Relaxed point defects in Mg5Al2Se4Te4 (I-4m2)

Each is one defect in a periodic cell, named by the atoms that it adds and removes. Nearby atoms may have rearranged, and its site needn't be the most stable one. Unless it was free, the lattice is the bulk crystal's, which may come from another functional.

One Se vacancy (Al8Mg20Se15Te16, charge +2), relaxed in r2SCAN+rVV10:
59
Lattice="-8.7434 8.7434 0 8.7434 8.7434 0 0 8.7434 -11.7354" pbc="T T T"
Mg -4.383 13.097 -11.662
Mg 4.364 13.133 -11.662
Al 4.28 17.487 -11.622
Se 6.406 17.487 -10.561
Se -2.186 17.485 -10.504
Se 2.169 17.484 -10.542
Te -2.035 13.098 -10.323
Te -2.032 21.875 -10.322
Te 2.148 13.021 -10.109
Te 2.147 21.953 -10.104
Mg -2.459 10.699 -8.944
Mg -2.409 15.467 -8.925
Mg 6.287 15.532 -8.943
Mg 2.356 15.559 -8.909
Mg 2.355 19.412 -8.913
Mg -2.407 19.504 -8.928
Te -0.147 6.456 -7.355
Te -0.151 11.028 -7.353
Mg 2.429 12.024 -7.403
Mg -6.311 14.189 -7.389
Te -0.054 15.222 -7.418
Te -0.055 19.747 -7.417
Se -4.401 10.833 -7.282
Se 4.345 15.402 -7.281
Se 4.58 10.801 -7.11
Se -4.165 15.426 -7.11
Al 4.385 17.489 -6.133
Al -4.285 17.485 -5.962
Mg -0.018 8.741 -5.873
Mg -0.073 17.485 -5.905
Al -0.296 13.138 -5.748
Al 8.445 13.09 -5.749
Se 1.936 13.046 -4.797
Se -6.812 13.181 -4.791
Se 6.473 13.044 -4.489
Se -2.267 13.185 -4.489
Te 2.281 17.489 -4.495
Te -2.302 8.743 -4.374
Te 2.29 8.745 -4.426
Te -2.225 17.489 -4.254
Mg 1.98 15.078 -3.151
Mg -6.763 11.151 -3.145
Mg -1.891 6.298 -2.982
Mg 1.988 6.355 -3.008
Mg 1.987 11.135 -3.009
Mg -1.889 11.188 -2.982
Mg 6.805 11.13 -2.826
Mg -1.937 15.101 -2.827
Te -4.377 6.553 -1.596
Te -4.374 10.933 -1.595
Te 4.333 6.607 -1.509
Te 4.332 10.88 -1.509
Se 0.162 2.313 -1.363
Se 0.164 15.171 -1.365
Se 0.063 6.443 -1.338
Se 0.064 11.042 -1.337
Al -3.783 8.743 -0.411
Al 0.109 4.367 -0.176
Al 0.113 13.118 -0.175

One Se vacancy (Al8Mg20Se15Te16, charge -2), relaxed in r2SCAN+rVV10:
59
Lattice="-8.7434 8.7434 0 8.7434 8.7434 0 0 8.7434 -11.7354" pbc="T T T"
Al 4.369 17.488 -11.493
Al -4.48 17.528 -11.155
Se -2.092 17.486 -10.44
Se 2.272 17.483 -10.385
Se 6.47 17.488 -10.381
Te -2.09 13.103 -10.268
Te -2.092 21.863 -10.269
Te 2.101 12.936 -10.216
Te 2.096 22.023 -10.211
Mg 2.316 10.165 -8.968
Mg -6.455 16.023 -8.923
Mg -2.34 10.73 -8.756
Mg 2.388 15.431 -8.832
Mg 6.395 15.498 -8.763
Mg -2.364 15.553 -8.841
Mg -2.365 19.416 -8.838
Mg 2.385 19.532 -8.825
Te 0.045 11.114 -7.357
Te 0.007 15.226 -7.359
Te 0.017 6.362 -7.34
Se 4.32 10.806 -7.33
Se -4.415 15.41 -7.322
Te 0.002 19.748 -7.349
Se -4.373 10.834 -7.197
Se 4.369 15.392 -7.199
Al -4.402 17.483 -6.183
Mg 0.07 8.742 -6.057
Al 4.396 17.485 -6.068
Mg 0.016 17.484 -5.865
Al -0.045 13.14 -5.653
Al -0.065 4.342 -5.636
Se -6.682 13.101 -4.542
Se -2.137 13.146 -4.512
Se 2.073 13.135 -4.54
Se 6.59 13.086 -4.488
Te -2.206 8.743 -4.439
Te 2.282 8.743 -4.429
Te -2.311 17.485 -4.424
Te 2.307 17.485 -4.379
Mg 1.975 6.348 -2.958
Mg 1.98 11.14 -2.961
Mg -2.021 6.343 -2.903
Mg -6.696 11.15 -2.907
Mg 6.757 11.107 -2.905
Mg -2.002 11.153 -2.927
Mg -1.987 15.115 -2.913
Mg 2.048 15.083 -2.897
Te 4.356 6.674 -1.462
Te -4.341 10.819 -1.48
Te 4.356 10.818 -1.458
Te -4.358 6.703 -1.435
Se 0.024 2.235 -1.323
Se 0.014 6.419 -1.318
Se 0.017 11.064 -1.323
Se 0.018 15.245 -1.322
Al 0.038 4.328 -0.18
Al 0.034 13.152 -0.18
Mg -4.389 13.088 -0.033
Mg 4.353 13.15 -0.026

One Se vacancy (Al8Mg20Se15Te16, charge +1, atomic moments summing to 0.4 μB), relaxed in r2SCAN+rVV10:
59
Lattice="-8.7434 8.7434 0 8.7434 8.7434 0 0 8.7434 -11.7354" pbc="T T T"
Mg -4.386 13.126 -11.686
Mg 4.356 13.104 -11.686
Al 4.297 17.486 -11.613
Se 2.163 17.483 -10.583
Se 6.398 17.487 -10.503
Se -1.949 17.488 -10.388
Te -2.056 13.098 -10.296
Te -2.057 21.879 -10.298
Te 2.131 13.024 -10.118
Te 2.129 21.944 -10.121
Mg 2.314 15.56 -8.952
Mg 2.313 19.408 -8.955
Mg -2.457 10.717 -8.902
Mg -2.42 15.501 -8.924
Mg 6.29 15.516 -8.9
Mg -2.419 19.475 -8.924
Mg 2.44 12.13 -7.366
Mg -6.3 14.088 -7.366
Te -0.058 15.204 -7.408
Te -0.056 19.766 -7.407
Te -0.116 6.452 -7.34
Se -4.457 10.836 -7.305
Te -0.122 11.032 -7.339
Se 4.289 15.398 -7.304
Se 4.534 10.791 -7.133
Se -4.212 15.438 -7.136
Al 4.331 17.489 -6.146
Al -4.339 17.485 -5.974
Mg -0.036 8.741 -5.858
Mg -0.078 17.484 -5.915
Al -0.285 13.137 -5.732
Al 8.459 13.091 -5.731
Se 1.937 13.061 -4.762
Se -6.807 13.167 -4.76
Se 6.47 13.042 -4.51
Se -2.274 13.188 -4.513
Te 2.252 17.487 -4.48
Te -2.358 8.744 -4.424
Te 2.264 8.741 -4.401
Te -2.254 17.484 -4.29
Mg -6.714 11.142 -3.078
Mg 2.031 15.087 -3.08
Mg -2.001 6.299 -2.971
Mg 1.976 6.344 -2.982
Mg 1.975 11.14 -2.984
Mg -2.002 11.189 -2.973
Mg 6.786 11.126 -2.854
Mg -1.956 15.101 -2.853
Te -4.389 6.579 -1.536
Te 4.334 6.613 -1.497
Te -4.389 10.908 -1.538
Te 4.333 10.873 -1.497
Se 0.123 2.304 -1.37
Se 0.013 6.411 -1.36
Se 0.012 11.074 -1.362
Se 0.125 15.181 -1.371
Al -2.982 8.744 -0.783
Al 0.075 4.35 -0.169
Al 0.074 13.135 -0.171

One Se vacancy (Al8Mg20Se15Te16, charge -1, atomic moments summing to 0.3 μB), relaxed in r2SCAN+rVV10:
59
Lattice="-8.7434 8.7434 0 8.7434 8.7434 0 0 8.7434 -11.7354" pbc="T T T"
Al 4.372 17.488 -11.512
Al -4.53 17.511 -11.194
Se -2.199 17.488 -10.445
Se 2.284 17.486 -10.384
Se 6.463 17.487 -10.393
Te -2.091 13.102 -10.259
Te -2.093 21.868 -10.261
Te 2.099 12.958 -10.22
Te 2.097 22.007 -10.218
Mg 2.399 10.271 -9.011
Mg -6.365 15.929 -8.978
Mg -2.36 10.725 -8.764
Mg 2.4 15.44 -8.82
Mg -2.373 15.537 -8.835
Mg 6.377 15.503 -8.77
Mg -2.374 19.435 -8.83
Mg 2.398 19.526 -8.813
Te 0.044 6.438 -7.376
Te 0.062 11.042 -7.387
Te 0.006 15.2 -7.361
Te 0.002 19.774 -7.352
Se 4.313 10.804 -7.309
Se -4.424 15.419 -7.304
Se -4.369 10.838 -7.182
Se 4.374 15.387 -7.184
Al -4.391 17.485 -6.146
Al 4.381 17.484 -6.066
Mg 0.015 8.743 -5.94
Mg 0.01 17.484 -5.879
Al -0.014 4.385 -5.663
Al -0.001 13.1 -5.677
Se -6.655 13.114 -4.548
Se -2.092 13.113 -4.537
Se 2.096 13.119 -4.549
Se 6.64 13.117 -4.52
Te -2.256 8.739 -4.394
Te 2.284 8.743 -4.409
Te -2.304 17.485 -4.424
Te 2.289 17.486 -4.385
Mg -2.019 6.351 -2.884
Mg 1.97 6.351 -2.944
Mg -6.724 11.147 -2.917
Mg -2.007 11.138 -2.903
Mg 1.974 11.137 -2.947
Mg 6.767 11.122 -2.932
Mg -1.977 15.101 -2.937
Mg 2.018 15.084 -2.914
Te 4.364 6.665 -1.474
Te 4.366 10.828 -1.471
Te -4.39 6.712 -1.419
Te -4.375 10.795 -1.446
Se 0.013 2.239 -1.322
Se 0.009 6.426 -1.302
Se 0.011 11.058 -1.308
Se 0.008 15.242 -1.323
Al 0.026 4.33 -0.182
Al 0.024 13.152 -0.183
Mg -4.385 4.398 -0.016
Mg -4.385 13.095 -0.022

One Te vacancy (Al8Mg20Se16Te15, charge +2), relaxed in r2SCAN+rVV10:
59
Lattice="-8.7434 8.7434 0 8.7434 8.7434 0 0 8.7434 -11.7354" pbc="T T T"
Al -4.364 17.487 -11.55
Al 4.34 17.486 -11.517
Se -6.476 17.486 -10.468
Se 6.464 17.485 -10.458
Se -2.281 17.483 -10.408
Se 2.257 17.488 -10.409
Te 2.089 13.128 -10.252
Te 2.09 21.848 -10.254
Te -2.133 13.03 -10.245
Te -2.129 21.944 -10.246
Mg 2.452 10.703 -8.874
Mg -2.338 15.438 -8.877
Mg -6.294 15.528 -8.872
Mg -2.336 19.532 -8.884
Mg -2.37 10.669 -8.779
Mg 2.435 15.519 -8.784
Mg 6.371 15.558 -8.778
Mg 2.435 19.456 -8.784
Te 0.016 15.186 -7.364
Te 0.014 19.787 -7.365
Te 0.102 6.467 -7.325
Te 0.105 11.017 -7.326
Se -4.333 10.838 -7.155
Se 4.42 10.874 -7.199
Se -4.328 15.36 -7.194
Se 4.409 15.392 -7.154
Al -3.822 17.489 -6.469
Al 4.369 17.487 -6.055
Mg -0.343 8.743 -6.018
Mg 0.028 17.487 -5.905
Al 0.002 4.355 -5.655
Al 0.002 13.13 -5.655
Se -6.63 13.111 -4.55
Se -2.111 13.091 -4.593
Se 2.115 13.119 -4.554
Se 6.633 13.138 -4.592
Te -2.274 17.487 -4.397
Te 2.278 17.486 -4.397
Te -2.331 8.744 -4.268
Mg 6.768 11.191 -2.966
Mg -1.978 15.038 -2.968
Mg -2.003 6.303 -2.907
Mg -6.764 11.093 -2.939
Mg -2.002 11.184 -2.906
Mg 1.977 15.136 -2.941
Mg 1.881 5.931 -2.614
Mg 1.885 11.557 -2.616
Te 4.311 6.726 -1.591
Te 4.315 10.76 -1.59
Te -4.387 6.631 -1.469
Te -4.384 10.86 -1.468
Se -0.02 2.282 -1.338
Se -0.022 15.206 -1.341
Se -0.095 6.474 -1.208
Se -0.09 11.014 -1.21
Al -0.04 4.333 -0.145
Al -0.038 13.155 -0.148
Mg 4.354 4.44 -0.04
Mg 4.353 13.05 -0.043

One Te vacancy (Al8Mg20Se16Te15, charge -2), loosely relaxed in r2SCAN+rVV10:
59
Lattice="-8.7434 8.7434 0 8.7434 8.7434 0 0 8.7434 -11.7354" pbc="T T T"
Al -4.373 17.487 -11.552
Al 4.402 17.487 -11.535
Se -2.254 17.487 -10.474
Se -6.467 17.486 -10.444
Se 2.311 17.486 -10.389
Se 6.477 17.486 -10.37
Te 2.054 13.115 -10.299
Te 2.054 21.86 -10.299
Te -2.105 13.013 -10.234
Te -2.106 21.961 -10.239
Mg -2.329 15.481 -8.867
Mg -2.333 19.493 -8.867
Mg 2.418 10.736 -8.816
Mg -6.325 15.493 -8.814
Mg 2.417 15.488 -8.787
Mg 2.417 19.486 -8.788
Mg -2.318 10.664 -8.66
Mg 6.425 15.563 -8.661
Se 4.444 10.912 -7.342
Te 0.047 15.155 -7.309
Se -4.297 15.321 -7.343
Te 0.046 19.816 -7.311
Te 0.109 6.636 -7.199
Se -4.373 10.835 -7.152
Te 0.109 10.851 -7.2
Se 4.371 15.395 -7.151
Al 3.924 8.743 -6.247
Al 4.413 17.487 -5.99
Mg -0.074 17.487 -5.835
Al 0.035 4.48 -5.641
Al 0.033 13.005 -5.639
Mg 1.129 8.744 -5.444
Se -2.093 13.094 -4.57
Se 6.653 13.137 -4.57
Te -2.119 8.744 -4.52
Te -2.457 17.487 -4.52
Se 2.04 12.85 -4.386
Se -6.702 13.38 -4.387
Te 2.25 17.487 -4.349
Mg -1.98 6.421 -2.996
Mg 1.746 6.926 -2.962
Mg 1.745 10.562 -2.961
Mg -1.979 11.067 -2.996
Mg 6.703 11.077 -3.038
Mg -6.775 11.242 -2.962
Mg 1.968 14.988 -2.962
Mg -2.039 15.154 -3.039
Te 4.277 6.721 -1.556
Te 4.274 10.768 -1.554
Te -4.378 6.64 -1.505
Te -4.377 10.846 -1.506
Se -0.047 2.268 -1.401
Se -0.047 15.219 -1.4
Se -0.126 6.477 -1.233
Se -0.126 11.008 -1.233
Al -0.052 4.341 -0.24
Al -0.052 13.145 -0.241
Mg 4.354 4.426 -0.046
Mg 4.356 13.061 -0.042

One Te vacancy (Al8Mg20Se16Te15, charge +1, atomic moments summing to 0.3 μB), relaxed in r2SCAN+rVV10:
59
Lattice="-8.7434 8.7434 0 8.7434 8.7434 0 0 8.7434 -11.7354" pbc="T T T"
Al -4.385 17.487 -11.592
Al 4.343 17.488 -11.504
Se -6.486 17.487 -10.487
Se -2.289 17.486 -10.523
Se 2.269 17.487 -10.376
Se 6.464 17.486 -10.439
Te 2.077 13.116 -10.252
Te 2.078 21.858 -10.252
Te -2.133 13.085 -10.208
Te -2.133 21.886 -10.21
Mg 2.491 10.686 -8.864
Mg -6.253 15.545 -8.863
Mg -2.361 10.694 -8.78
Mg 2.438 15.499 -8.766
Mg 6.383 15.534 -8.78
Mg -2.351 15.552 -8.825
Mg -2.35 19.42 -8.825
Mg 2.438 19.474 -8.765
Te 0.035 15.154 -7.357
Te 0.036 19.82 -7.356
Te 0.109 6.48 -7.332
Te 0.109 11.007 -7.335
Se 4.394 10.89 -7.205
Se -4.349 15.339 -7.204
Se -4.321 10.838 -7.148
Se 4.422 15.392 -7.149
Al -3.449 17.486 -6.748
Mg -0.338 8.744 -6.013
Al 4.349 17.487 -6.048
Mg -0.132 17.487 -5.946
Al 0.017 4.372 -5.658
Al 0.017 13.115 -5.659
Se -2.093 13.09 -4.585
Se 6.65 13.14 -4.585
Se -6.624 13.121 -4.535
Se 2.119 13.111 -4.537
Te 2.207 17.489 -4.456
Te -2.339 8.745 -4.266
Te -2.323 17.486 -4.323
Mg -6.798 11.081 -2.963
Mg 6.767 11.164 -2.979
Mg -1.977 15.065 -2.978
Mg 1.946 15.151 -2.965
Mg -2.011 6.3 -2.904
Mg -2.01 11.187 -2.904
Mg 1.888 5.909 -2.575
Mg 1.889 11.579 -2.578
Te 4.317 6.711 -1.552
Te 4.318 10.778 -1.553
Te -4.416 6.617 -1.501
Te -4.415 10.87 -1.502
Se -0.032 2.292 -1.332
Se -0.031 15.193 -1.333
Se -0.105 6.474 -1.203
Se -0.102 11.012 -1.205
Al -0.064 4.336 -0.129
Al -0.063 13.149 -0.13
Mg 4.359 4.418 -0.015
Mg 4.359 13.07 -0.014

One Te vacancy (Al8Mg20Se16Te15, charge -1, atomic moments summing to 0.3 μB), relaxed in r2SCAN+rVV10:
59
Lattice="-8.7434 8.7434 0 8.7434 8.7434 0 0 8.7434 -11.7354" pbc="T T T"
Al -4.38 17.486 -11.549
Al 4.376 17.488 -11.541
Se -6.482 17.487 -10.457
Se -2.289 17.486 -10.422
Se 2.296 17.487 -10.393
Se 6.464 17.486 -10.408
Te 2.066 13.126 -10.284
Te 2.064 21.85 -10.284
Te -2.105 13.049 -10.238
Te -2.107 21.924 -10.238
Mg 2.388 10.731 -8.833
Mg -6.356 15.5 -8.832
Mg -2.402 15.493 -8.806
Mg 2.417 15.502 -8.779
Mg -2.402 19.478 -8.807
Mg 2.418 19.473 -8.78
Mg -2.32 10.668 -8.704
Mg 6.422 15.561 -8.704
Te 0.015 15.172 -7.335
Te 0.016 19.802 -7.337
Te 0.093 6.627 -7.213
Se -4.352 10.833 -7.16
Te 0.093 10.86 -7.214
Se 4.356 10.862 -7.243
Se -4.388 15.368 -7.243
Se 4.39 15.396 -7.16
Al 4.025 8.743 -6.089
Al 4.451 17.486 -6.012
Mg -0.049 17.487 -5.852
Al 0.024 4.447 -5.675
Al 0.023 13.039 -5.675
Mg 0.908 8.743 -5.415
Se -2.087 13.093 -4.577
Se 6.658 13.137 -4.576
Te -2.087 8.744 -4.495
Se 2.077 12.969 -4.481
Se -6.666 13.263 -4.481
Te -2.414 17.487 -4.478
Te 2.278 17.487 -4.377
Mg -1.981 6.407 -2.989
Mg 1.835 6.657 -3.009
Mg 1.835 10.831 -3.009
Mg -1.982 11.079 -2.989
Mg 6.725 11.109 -3.014
Mg -6.773 11.197 -2.951
Mg 1.971 15.034 -2.951
Mg -2.02 15.12 -3.015
Te 4.288 6.712 -1.565
Te 4.288 10.778 -1.565
Te -4.37 6.643 -1.5
Te -4.371 10.843 -1.501
Se -0.041 2.296 -1.374
Se -0.041 15.19 -1.375
Se -0.068 6.496 -1.288
Se -0.068 10.991 -1.289
Al -0.035 4.378 -0.228
Al -0.037 13.109 -0.228
Mg 4.355 4.42 -0.045
Mg 4.355 13.068 -0.042

One Mg vacancy (Al8Mg19Se16Te16, charge -2), relaxed in r2SCAN+rVV10:
59
Lattice="-8.7434 8.7434 0 8.7434 8.7434 0 0 8.7434 -11.7354" pbc="T T T"
Al -4.394 17.488 -11.529
Al 4.389 17.488 -11.532
Se -6.461 17.488 -10.375
Se -2.289 17.487 -10.428
Se 2.281 17.488 -10.432
Se 6.453 17.487 -10.376
Te -2.091 13.104 -10.246
Te 2.087 13.105 -10.247
Te -2.09 21.869 -10.246
Te 2.086 21.87 -10.246
Mg -2.411 15.515 -8.797
Mg 2.405 15.518 -8.801
Mg -2.409 19.458 -8.797
Mg 2.404 19.458 -8.8
Mg -2.305 10.713 -8.698
Mg 2.298 10.714 -8.698
Mg -6.447 15.518 -8.697
Mg 6.438 15.516 -8.698
Te -0.002 15.216 -7.367
Te -0.002 19.758 -7.364
Te -0.005 6.618 -7.178
Se -4.379 10.82 -7.184
Se 4.371 10.821 -7.183
Te -0.004 10.868 -7.179
Se -4.373 15.41 -7.183
Se 4.363 15.41 -7.185
Al 4.276 8.744 -5.998
Al 4.463 17.486 -5.999
Mg -0.002 17.486 -5.866
Al -0.002 4.45 -5.738
Al -0.001 13.037 -5.74
Te -2.097 8.743 -4.571
Te 2.095 8.744 -4.567
Se -6.669 13.104 -4.552
Se -2.078 13.126 -4.553
Se 2.075 13.126 -4.554
Se 6.664 13.106 -4.55
Te -2.282 17.488 -4.376
Te 2.277 17.487 -4.375
Mg -1.967 6.444 -3.045
Mg 1.967 6.441 -3.045
Mg -1.966 11.045 -3.049
Mg 1.965 11.047 -3.046
Mg -6.773 11.145 -2.935
Mg 6.772 11.146 -2.937
Mg -1.972 15.086 -2.939
Mg 1.971 15.085 -2.937
Te -4.359 6.66 -1.495
Te 4.358 6.658 -1.496
Te -4.357 10.828 -1.497
Te 4.356 10.831 -1.497
Se -0.001 6.458 -1.365
Se -0.002 11.03 -1.366
Se -0.002 2.283 -1.305
Se -0.001 15.204 -1.307
Al 0 4.393 -0.209
Al -0.001 13.095 -0.21
Mg -4.372 13.114 -0.007
Mg 4.37 13.116 -0.005

One Mg vacancy (Al8Mg19Se16Te16, charge -1, atomic moments summing to 0.6 μB), relaxed in r2SCAN+rVV10:
59
Lattice="-8.7434 8.7434 0 8.7434 8.7434 0 0 8.7434 -11.7354" pbc="T T T"
Al -4.385 17.487 -11.524
Al 4.38 17.488 -11.528
Se -6.463 17.486 -10.383
Se -2.283 17.486 -10.422
Se 2.277 17.488 -10.426
Se 6.458 17.485 -10.383
Te -2.077 13.069 -10.229
Te 2.076 13.09 -10.24
Te -2.08 21.904 -10.232
Te 2.077 21.884 -10.241
Mg -2.405 15.502 -8.81
Mg 2.401 15.509 -8.807
Mg -2.404 19.472 -8.811
Mg 2.401 19.466 -8.807
Mg -2.329 10.686 -8.69
Mg 2.325 10.701 -8.708
Mg -6.42 15.53 -8.706
Mg 6.415 15.542 -8.689
Te -0.002 15.2 -7.364
Te -0.003 19.774 -7.362
Se -4.39 10.837 -7.18
Se 4.382 10.842 -7.188
Se -4.362 15.391 -7.187
Se 4.353 15.394 -7.179
Te 0.008 6.61 -7.143
Te 0.008 10.876 -7.148
Al -4.411 17.488 -6.059
Al 4.414 17.487 -6.038
Mg 0 17.487 -5.869
Al 0 4.407 -5.692
Al 0 13.08 -5.695
Te -2.133 8.744 -4.589
Te 2.127 8.744 -4.594
Se -6.649 13.095 -4.555
Se -2.095 13.131 -4.558
Se 2.095 13.135 -4.557
Se 6.648 13.1 -4.557
Te -2.296 17.489 -4.382
Te 2.284 17.487 -4.371
Mg -1.958 6.42 -3.044
Mg 1.941 6.408 -3.041
Mg -1.958 11.068 -3.045
Mg 1.941 11.08 -3.041
Mg -6.761 11.143 -2.925
Mg 6.764 11.146 -2.934
Mg -1.981 15.086 -2.936
Mg 1.983 15.087 -2.927
Te -4.338 6.663 -1.496
Te 4.334 6.67 -1.512
Te -4.338 10.824 -1.499
Te 4.335 10.819 -1.512
Se -0.007 6.461 -1.358
Se -0.007 11.028 -1.358
Se -0.003 2.279 -1.314
Se -0.003 15.209 -1.317
Al -0.002 4.383 -0.214
Al -0.002 13.106 -0.215
Mg 4.368 4.377 -0.004
Mg 4.371 13.109 -0.003

One Al vacancy (Al7Mg20Se16Te16, charge -3), relaxed in r2SCAN+rVV10:
59
Lattice="-8.7434 8.7434 0 8.7434 8.7434 0 0 8.7434 -11.7354" pbc="T T T"
Mg -4.287 21.859 -11.652
Mg 4.294 21.861 -11.644
Al -4.372 17.488 -11.527
Al 4.371 17.489 -11.528
Se -6.45 17.467 -10.375
Se -2.289 17.513 -10.385
Se 2.293 17.509 -10.375
Se 6.453 17.464 -10.383
Te -1.971 21.861 -10.375
Te 1.987 21.859 -10.35
Te -2.071 13.117 -10.266
Te 2.076 13.117 -10.27
Mg -6.334 15.357 -8.873
Mg 6.341 15.35 -8.882
Mg -2.403 19.626 -8.884
Mg 2.409 19.618 -8.872
Mg -2.381 10.715 -8.814
Mg 2.388 10.722 -8.812
Mg -2.381 15.52 -8.816
Mg 2.387 15.51 -8.812
Te 0.001 6.462 -7.329
Te 0.002 11.036 -7.312
Te 0.002 15.196 -7.315
Te -0.001 19.767 -7.329
Se -4.358 10.849 -7.225
Se 4.366 10.872 -7.229
Se -4.357 15.384 -7.227
Se 4.365 15.361 -7.229
Al -4.369 17.499 -6.155
Al 4.372 17.477 -6.154
Mg -0.002 8.737 -5.814
Mg -0.002 17.494 -5.812
Al -0.002 4.372 -5.659
Al -0.004 13.117 -5.584
Se -6.671 13.117 -4.493
Se -2.082 13.116 -4.457
Se 6.67 13.116 -4.488
Te -2.35 8.743 -4.441
Te 2.346 8.75 -4.443
Se 2.068 13.116 -4.447
Te -2.35 17.489 -4.439
Te 2.346 17.481 -4.439
Mg -1.989 6.406 -2.914
Mg 1.986 6.408 -2.919
Mg -6.758 11.083 -2.919
Mg -1.866 11.086 -2.855
Mg 6.754 11.083 -2.914
Mg -1.865 15.142 -2.854
Mg 1.852 11.087 -2.846
Mg 1.851 15.144 -2.844
Te -4.377 6.648 -1.465
Te 4.369 6.651 -1.468
Se -0.01 10.385 -1.477
Te -4.375 10.838 -1.468
Te 4.366 10.843 -1.464
Se -0.011 15.843 -1.473
Se 0 2.264 -1.303
Se 0 6.481 -1.303
Al 0.002 4.372 -0.233

One interstitial Se atom (Al8Mg20Se17Te16, charge -2), relaxed in r2SCAN+rVV10:
61
Lattice="-8.7434 8.7434 0 8.7434 8.7434 0 0 8.7434 -11.7354" pbc="T T T"
Mg -4.384 13.115 -11.693
Mg 4.359 13.118 -11.693
Al 3.956 17.487 -11.655
Al -3.99 17.484 -11.609
Se 6.03 17.486 -10.669
Se -6.065 17.486 -10.618
Se -1.988 17.486 -10.369
Se 1.958 17.487 -10.402
Te -2.078 13.063 -10.216
Te 2.057 13.068 -10.213
Te -2.079 21.911 -10.215
Te 2.055 21.905 -10.214
Se -0.032 8.742 -8.906
Mg -2.086 10.518 -8.842
Mg 2.059 10.533 -8.808
Mg -2.438 15.513 -8.782
Mg 2.421 15.525 -8.809
Mg -6.684 15.697 -8.807
Mg 6.657 15.712 -8.841
Mg 2.421 19.449 -8.811
Mg -2.438 19.461 -8.784
Se -4.246 10.79 -7.309
Se 4.228 10.795 -7.283
Te -0.003 15.339 -7.345
Se -4.514 15.437 -7.282
Se 4.498 15.443 -7.309
Te -0.003 19.636 -7.348
Te -0.013 6.043 -6.994
Te -0.017 11.445 -6.994
Mg -0.023 8.744 -6.293
Al -4.465 17.488 -6.106
Al 4.446 17.488 -6.123
Mg -0.009 17.488 -5.734
Al 0.001 13.46 -5.468
Al 0.002 21.513 -5.468
Te -2.182 8.744 -4.498
Te 2.145 8.743 -4.498
Se -6.612 12.837 -4.414
Se 6.615 12.842 -4.41
Se -2.129 13.386 -4.41
Se 2.131 13.391 -4.415
Te -2.367 17.488 -4.352
Te 2.353 17.489 -4.359
Mg -1.931 6.268 -3.115
Mg 1.901 6.263 -3.127
Mg -1.934 11.218 -3.111
Mg 1.901 11.223 -3.126
Mg -6.709 10.987 -2.697
Mg 6.696 10.988 -2.698
Mg -2.048 15.241 -2.7
Mg 2.034 15.243 -2.701
Te -4.182 6.627 -1.503
Te 4.155 6.612 -1.527
Te -4.184 10.857 -1.497
Te 4.155 10.876 -1.526
Se -0.011 6.392 -1.426
Se -0.011 11.095 -1.425
Se -0.007 2.181 -1.155
Se -0.007 15.306 -1.158
Al -0.007 4.36 -0.185
Al -0.008 13.128 -0.185

One interstitial Te atom (Al8Mg20Se16Te17, charge -2), relaxed in r2SCAN+rVV10:
61
Lattice="-8.7434 8.7434 0 8.7434 8.7434 0 0 8.7434 -11.7354" pbc="T T T"
Mg -4.37 13.121 -11.726
Mg 4.371 13.113 -11.725
Al -3.84 17.487 -11.681
Al 3.846 17.487 -11.689
Se -5.832 17.487 -10.558
Se 5.839 17.486 -10.57
Se -1.862 17.487 -10.411
Se 1.866 17.487 -10.419
Te -2.081 13.074 -10.227
Te 2.082 13.077 -10.223
Te -2.081 21.899 -10.228
Te 2.084 21.897 -10.227
Te 0.001 8.742 -9.185
Mg -2.193 10.574 -8.795
Mg 2.196 10.577 -8.789
Mg -2.405 15.541 -8.819
Mg 2.409 15.543 -8.825
Mg -6.546 15.653 -8.79
Mg 6.549 15.656 -8.795
Mg -2.405 19.433 -8.819
Mg 2.41 19.432 -8.826
Te 0.002 15.333 -7.355
Te 0.004 19.642 -7.356
Se -4.31 10.807 -7.253
Se 4.433 15.422 -7.252
Se 4.314 10.808 -7.246
Se -4.43 15.422 -7.246
Te 0.003 6.04 -7.017
Te 0.002 11.451 -7.018
Mg 0.005 8.745 -6.336
Al -4.418 17.486 -6.09
Al 4.426 17.486 -6.094
Mg 0.002 17.488 -5.754
Al 0.006 13.456 -5.474
Al 0.006 21.519 -5.475
Te -2.157 8.743 -4.527
Te 2.161 8.743 -4.521
Se -6.607 12.841 -4.422
Se 6.619 12.838 -4.42
Se -2.125 13.391 -4.42
Se 2.136 13.389 -4.422
Te -2.336 17.489 -4.339
Te 2.341 17.489 -4.343
Mg -1.904 6.266 -3.143
Mg 1.909 6.265 -3.14
Mg -1.904 11.22 -3.142
Mg 1.91 11.222 -3.139
Mg -6.702 10.995 -2.703
Mg 6.713 10.993 -2.701
Mg -2.032 15.238 -2.703
Mg 2.04 15.238 -2.705
Te -4.153 6.625 -1.547
Te 4.158 6.616 -1.548
Te -4.151 10.863 -1.544
Te 4.159 10.873 -1.547
Se 0.001 6.376 -1.433
Se 0.001 11.111 -1.433
Se 0.006 2.172 -1.156
Se 0.004 15.315 -1.157
Al 0.004 4.347 -0.181
Al 0.004 13.141 -0.182
